Relaxed surfaces of Sr2NiTeO6 (I4/m)

Miller indices refer to the conventional cell with roughly a = 5.6 Å, c = 8.0 Å. A slab's termination, or an adsorbate's site, needn't be the most stable one. Unless it was free, the lattice is the bulk crystal's, which may come from another functional.

A (101) slab (6 Ni, 36 O, 12 Sr and 6 Te atoms), relaxed in r2SCAN+U:
60
Lattice="5.5586 0 0 0 9.7704 0 0 0 29.114" pbc="T T F"
Ni 2.641 1.76 8.315
O 0.873 1.353 8.58
O 3.873 0.531 8.874
O 3.045 3.461 8.897
Sr 2.74 8.072 8.934
O 0.232 8.411 8.935
Sr 5.539 3.715 9.02
O 1.37 5.713 8.972
O 4.099 5.954 8.995
Te 5.518 0.209 9.898
Te 2.789 5.084 10.007
O 5.288 1.822 10.947
Sr 5.55 6.748 11.018
O 1.541 9.56 10.951
O 1.558 4.078 11.117
O 2.585 6.658 11.147
O 4.208 4.465 11.167
O 4.418 9.037 11.189
Sr 2.801 1.878 11.34
Ni 2.78 8.393 12.245
Ni 5.555 3.467 12.307
Sr 5.545 0.208 13.404
Sr 2.792 5.132 13.407
O 1.18 7.75 13.369
O 2.965 0.296 13.482
O 1.281 2.399 13.508
O 3.966 2.829 13.452
O 0.223 5.18 13.454
O 4.053 7.338 13.497
Te 0.007 6.763 14.509
Te 2.772 1.851 14.612
O 4.285 1.277 15.625
O 1.498 6.215 15.613
O 5.373 8.318 15.64
O 2.555 3.434 15.668
Sr 5.546 3.482 15.715
O 4.371 5.785 15.67
Sr 2.792 8.407 15.717
O 1.599 0.864 15.752
Ni 2.782 5.148 16.815
Ni 5.557 0.222 16.876
Sr 5.536 6.736 17.782
O 3.92 9.348 17.932
O 0.194 1.957 17.975
O 4.13 4.15 17.955
O 1.221 4.536 18.004
Sr 2.788 1.866 18.104
O 3.049 6.792 18.175
O 1.238 8.825 18.17
Te 5.548 3.531 19.115
Te 2.819 8.406 19.224
O 4.238 2.661 20.126
O 1.409 2.901 20.15
Sr 2.799 4.899 20.101
O 2.547 0.203 20.186
Sr 0.039 0.542 20.188
O 5.293 5.153 20.224
O 4.465 8.083 20.247
O 1.906 7.261 20.542
Ni 0.138 6.854 20.806

A (101) slab (6 Ni, 36 O, 12 Sr and 6 Te atoms), relaxed in r2SCAN+U with the first 20 atoms held:
60
Lattice="5.5586 0 0 0 9.7704 0 0 0 28.1181" pbc="T T F"
Ni 2.779 1.723 12.271
Ni 0 6.608 12.271
O 1.109 1.034 13.267
O 3.888 5.919 13.267
Sr 0 3.375 13.414
Sr 2.779 8.26 13.414
O 2.779 3.443 13.461
O 0 8.328 13.461
O 3.99 0.772 13.645
O 1.211 5.658 13.645
Te 0 0.142 14.557
Te 2.779 5.027 14.557
O 4.348 4.396 15.469
O 1.568 9.281 15.469
O 0 1.726 15.653
Sr 2.779 1.794 15.7
O 2.779 6.611 15.653
Sr 0 6.679 15.7
O 1.671 4.135 15.847
O 4.45 9.02 15.847
Ni 2.544 4.853 8.226
Ni 5.324 9.737 8.222
O 0.825 4.23 8.466
O 3.603 9.121 8.466
O 0.219 1.665 8.894
O 3.002 6.554 8.888
Sr 2.689 1.612 8.972
O 3.881 3.731 8.975
Sr 5.47 6.495 8.972
O 1.101 8.614 8.972
Te 5.501 3.284 9.896
Te 2.722 8.169 9.894
O 2.622 0.029 10.948
O 1.534 2.809 10.869
O 5.404 4.914 10.949
O 4.314 7.694 10.867
O 4.415 2.34 11.178
O 1.636 7.223 11.175
Sr 5.557 0.065 11.281
Sr 2.778 4.949 11.282
Ni 5.553 3.451 16.898
Ni 2.774 8.336 16.898
O 3.874 2.751 17.768
O 1.094 7.636 17.768
O 2.823 0.268 18.035
O 0.044 5.153 18.035
Sr 5.545 0.209 18.122
Sr 2.765 5.095 18.123
O 1.187 2.424 18.161
O 3.967 7.309 18.161
Te 2.792 1.9 19.146
Te 0.013 6.785 19.146
O 4.33 1.314 20.066
O 2.676 3.519 20.089
O 1.551 6.199 20.066
O 5.456 8.405 20.088
Sr 0.051 3.534 20.264
Sr 2.83 8.419 20.265
O 1.68 0.954 20.378
O 4.459 5.839 20.378

A (101) slab (6 Ni, 36 O, 12 Sr and 6 Te atoms, net moment 1.5 μB), relaxed in r2SCAN+U with the first 20 atoms held:
60
Lattice="5.5586 0 0 0 9.7704 0 0 0 28.1181" pbc="T T F"
Ni 2.779 1.723 12.271
Ni 0 6.608 12.271
O 1.109 1.034 13.267
O 3.888 5.919 13.267
Sr 0 3.375 13.414
Sr 2.779 8.26 13.414
O 2.779 3.443 13.461
O 0 8.328 13.461
O 3.99 0.772 13.645
O 1.211 5.658 13.645
Te 0 0.142 14.557
Te 2.779 5.027 14.557
O 4.348 4.396 15.469
O 1.568 9.281 15.469
O 0 1.726 15.653
Sr 2.779 1.794 15.7
O 2.779 6.611 15.653
Sr 0 6.679 15.7
O 1.671 4.135 15.847
O 4.45 9.02 15.847
Ni 5.399 9.753 8.174
O 3.175 6.931 8.448
Ni 2.744 5.161 8.52
O 3.628 9.475 8.561
O 1.143 4.113 8.654
O 4.067 3.8 8.841
O 1.121 8.6 8.831
O 0.21 1.641 8.967
Sr 2.684 1.851 8.989
Sr 0.005 6.421 8.951
Te 2.764 8.25 9.798
Te 5.537 3.3 9.93
O 4.34 7.708 10.773
O 2.537 0 10.969
O 1.474 2.771 11.015
O 5.388 4.92 10.986
O 1.666 7.152 10.968
O 4.338 2.393 11.132
Sr 5.538 0.109 11.276
Sr 2.757 4.914 11.35
Ni 5.548 3.469 16.896
Ni 2.762 8.336 16.929
O 1.039 7.679 17.75
O 3.909 2.726 17.775
O 2.806 0.276 18.017
O 0.031 5.206 18
O 1.236 2.506 18.112
Sr 2.737 5.039 18.103
Sr 0.005 0.274 18.154
O 3.872 7.261 18.27
Te 5.558 6.808 19.131
Te 2.786 1.907 19.156
O 4.284 1.254 20.08
O 2.739 3.542 20.09
O 1.567 6.246 20.051
O 5.421 8.403 20.09
O 1.566 1.028 20.296
Sr 0.071 3.374 20.293
Sr 2.808 8.585 20.287
O 4.726 5.736 20.512

A (001) slab (4 Ni, 24 O, 8 Sr and 4 Te atoms), relaxed in r2SCAN+U with the first 20 atoms held:
40
Lattice="5.5586 0 0 0 5.5586 0 0 0 29.544" pbc="T T F"
O 0 0 11.718
Sr 2.779 0 11.8
Sr 0 2.779 11.8
O 2.779 2.779 11.883
Ni 0 0 13.809
O 1.671 1.211 13.809
O 4.348 1.671 13.809
Te 2.779 2.779 13.809
O 1.211 3.888 13.809
O 3.888 4.348 13.809
O 2.779 2.779 15.735
Sr 2.779 0 15.818
Sr 0 2.779 15.818
O 0 0 15.9
Te 0 0 17.826
O 3.99 1.109 17.826
O 1.109 1.568 17.826
Ni 2.779 2.779 17.826
O 4.45 3.99 17.826
O 1.568 4.45 17.826
O 2.779 2.779 7.652
O 0 0 7.835
Sr 2.779 0 7.914
Sr 0 2.779 7.914
Ni 2.779 2.779 9.658
Te 0 0 9.788
O 4.002 1.116 9.787
O 1.116 1.556 9.787
O 4.442 4.002 9.787
O 1.556 4.442 9.787
O 0 0 19.771
O 2.779 2.779 19.847
Sr 2.779 0 19.878
Sr 0 2.779 19.878
Te 2.779 2.779 21.723
Ni 0 0 21.818
O 1.576 1.313 21.79
O 4.246 1.576 21.79
O 1.313 3.982 21.79
O 3.982 4.246 21.79
